Relaxed structures: Mg3Ag4Al

One point defect at a time was put into Mg3Ag4Al: Mg-on-Al antisite; Ag vacancy (next to 6 Ag, 1 Al and 7 Mg); Al-on-Ag antisite (next to 6 Ag, 1 Al and 7 Mg). The perfect cell has 32 atoms. Its lattice was held, and the atoms relaxed.

Mg3Ag4Al (R-3m), relaxed in r2SCAN:
{"group": "R-3m", "cell": {"a": 4.612, "c": 22.667}, "sites": [["Ag", "6c", 0, 0, 0.1273], ["Ag", "6c", 0, 0, 0.3778], ["Al", "3b", 0, 0, 0.5], ["Mg", "3a", 0, 0, 0], ["Mg", "6c", 0, 0, 0.2505]]}

Mg3Ag4Al (R-3m), relaxed in PBEsol:
{"group": "R-3m", "cell": {"a": 4.587, "c": 22.527}, "sites": [["Ag", "6c", 0, 0, 0.1274], ["Ag", "6c", 0, 0, 0.378], ["Al", "3b", 0, 0, 0.5], ["Mg", "3a", 0, 0, 0], ["Mg", "6c", 0, 0, 0.2508]]}

A neutral Mg-on-Al antisite in Mg3Ag4Al (R-3m), 32-atom cell, relaxed in r2SCAN:
{"group": "R-3m", "cell": {"a": 9.224, "c": 22.667}, "sites": [["Ag", "6c", 0, 0, 0.127], ["Ag", "6c", 0, 0, 0.3751], ["Ag", "18h", 0.0002, 0.5001, 0.6222], ["Ag", "18h", 0.0061, 0.5031, 0.8733], ["Al", "9d", 0, 0.5, 0.5], ["Mg", "3a", 0, 0, 0], ["Mg", "3b", 0, 0, 0.5], ["Mg", "6c", 0, 0, 0.2502], ["Mg", "9e", 0, 0.5, 0], ["Mg", "18h", 0.0007, 0.5004, 0.2502]]}

A neutral Mg-on-Al antisite in Mg3Ag4Al (R-3m), 32-atom cell, relaxed in PBEsol:
{"group": "R-3m", "cell": {"a": 9.174, "c": 22.527}, "sites": [["Ag", "6c", 0, 0, 0.1271], ["Ag", "6c", 0, 0, 0.3751], ["Ag", "18h", 0.0003, 0.5002, 0.622], ["Ag", "18h", 0.0064, 0.5032, 0.8732], ["Al", "9d", 0, 0.5, 0.5], ["Mg", "3a", 0, 0, 0], ["Mg", "3b", 0, 0, 0.5], ["Mg", "6c", 0, 0, 0.2506], ["Mg", "9e", 0, 0.5, 0], ["Mg", "18h", 0.0012, 0.5006, 0.2505]]}

A neutral Ag vacancy (next to 6 Ag, 1 Al and 7 Mg) in Mg3Ag4Al (R-3m), 32-atom cell, relaxed in r2SCAN (doubtful: the result may have an error that comes from the set-up or the analysis):
{"group": "R3m", "cell": {"a": 9.224, "c": 22.667}, "sites": [["Ag", "3a", 0, 0, 0.1263], ["Ag", "3a", 0, 0, 0.6223], ["Ag", "3a", 0, 0, 0.873], ["Ag", "9b", 0.0015, 0.5008, 0.8725], ["Ag", "9b", 0.0019, 0.501, 0.6213], ["Ag", "9b", 0.1675, 0.335, 0.4613], ["Ag", "9b", 0.1676, 0.3352, 0.712], ["Al", "3a", 0, 0, 0.4995], ["Al", "9b", 0.1672, 0.3345, 0.8331], ["Mg", "3a", 0, 0, 0.0005], ["Mg", "3a", 0, 0, 0.2517], ["Mg", "3a", 0, 0, 0.7492], ["Mg", "9b", 0.0019, 0.501, 0.2508], ["Mg", "9b", 0.0044, 0.5022, 0.0004], ["Mg", "9b", 0.174, 0.348, 0.0817]]}

A neutral Ag vacancy (next to 6 Ag, 1 Al and 7 Mg) in Mg3Ag4Al (R-3m), 32-atom cell, relaxed in PBEsol (doubtful: the result may have an error that comes from the set-up or the analysis):
{"group": "R3m", "cell": {"a": 9.174, "c": 22.527}, "sites": [["Ag", "3a", 0, 0, 0.1265], ["Ag", "3a", 0, 0, 0.6223], ["Ag", "3a", 0, 0, 0.8729], ["Ag", "9b", 0.0016, 0.5008, 0.8723], ["Ag", "9b", 0.0027, 0.5013, 0.6209], ["Ag", "9b", 0.1677, 0.3354, 0.7121], ["Ag", "9b", 0.168, 0.3359, 0.4617], ["Al", "3a", 0, 0, 0.4995], ["Al", "9b", 0.1675, 0.335, 0.833], ["Mg", "3a", 0, 0, 0.0007], ["Mg", "3a", 0, 0, 0.2525], ["Mg", "3a", 0, 0, 0.7487], ["Mg", "9b", 0.0022, 0.5011, 0.2513], ["Mg", "9b", 0.0048, 0.5024, 0.0005], ["Mg", "9b", 0.1748, 0.3495, 0.0812]]}

A neutral Al-on-Ag antisite (next to 6 Ag, 1 Al and 7 Mg) in Mg3Ag4Al (R-3m), 32-atom cell, relaxed in r2SCAN (doubtful: the result may have an error that comes from the set-up or the analysis):
{"group": "R3m", "cell": {"a": 9.224, "c": 22.667}, "sites": [["Ag", "3a", 0, 0, 0.1271], ["Ag", "3a", 0, 0, 0.623], ["Ag", "3a", 0, 0, 0.8728], ["Ag", "9b", 0.0004, 0.5002, 0.873], ["Ag", "9b", 0.0005, 0.5003, 0.3777], ["Ag", "9b", 0.0045, 0.5022, 0.1263], ["Ag", "9b", 0.1679, 0.3357, 0.956], ["Al", "3a", 0, 0, 0.378], ["Al", "3a", 0, 0, 0.5022], ["Al", "9b", 0.0022, 0.5011, 0.5001], ["Mg", "3a", 0, 0, 0.2489], ["Mg", "3a", 0, 0, 0.7506], ["Mg", "3a", 0, 0, 0.9993], ["Mg", "9b", 0.0056, 0.5028, 0.7499], ["Mg", "9b", 0.1676, 0.3351, 0.5835], ["Mg", "9b", 0.1683, 0.3366, 0.3329]]}

A neutral Al-on-Ag antisite (next to 6 Ag, 1 Al and 7 Mg) in Mg3Ag4Al (R-3m), 32-atom cell, relaxed in PBEsol (doubtful: the result may have an error that comes from the set-up or the analysis):
{"group": "R3m", "cell": {"a": 9.174, "c": 22.527}, "sites": [["Ag", "3a", 0, 0, 0.1272], ["Ag", "3a", 0, 0, 0.6231], ["Ag", "3a", 0, 0, 0.8727], ["Ag", "9b", 0.0005, 0.5003, 0.8728], ["Ag", "9b", 0.0006, 0.5003, 0.3779], ["Ag", "9b", 0.0045, 0.5023, 0.1265], ["Ag", "9b", 0.1679, 0.3358, 0.9558], ["Al", "3a", 0, 0, 0.3779], ["Al", "3a", 0, 0, 0.5028], ["Al", "9b", 0.0023, 0.5011, 0.5001], ["Mg", "3a", 0, 0, 0.2489], ["Mg", "3a", 0, 0, 0.7503], ["Mg", "3a", 0, 0, 0.9993], ["Mg", "9b", 0.006, 0.503, 0.7496], ["Mg", "9b", 0.1675, 0.335, 0.5839], ["Mg", "9b", 0.1686, 0.3372, 0.3328]]}
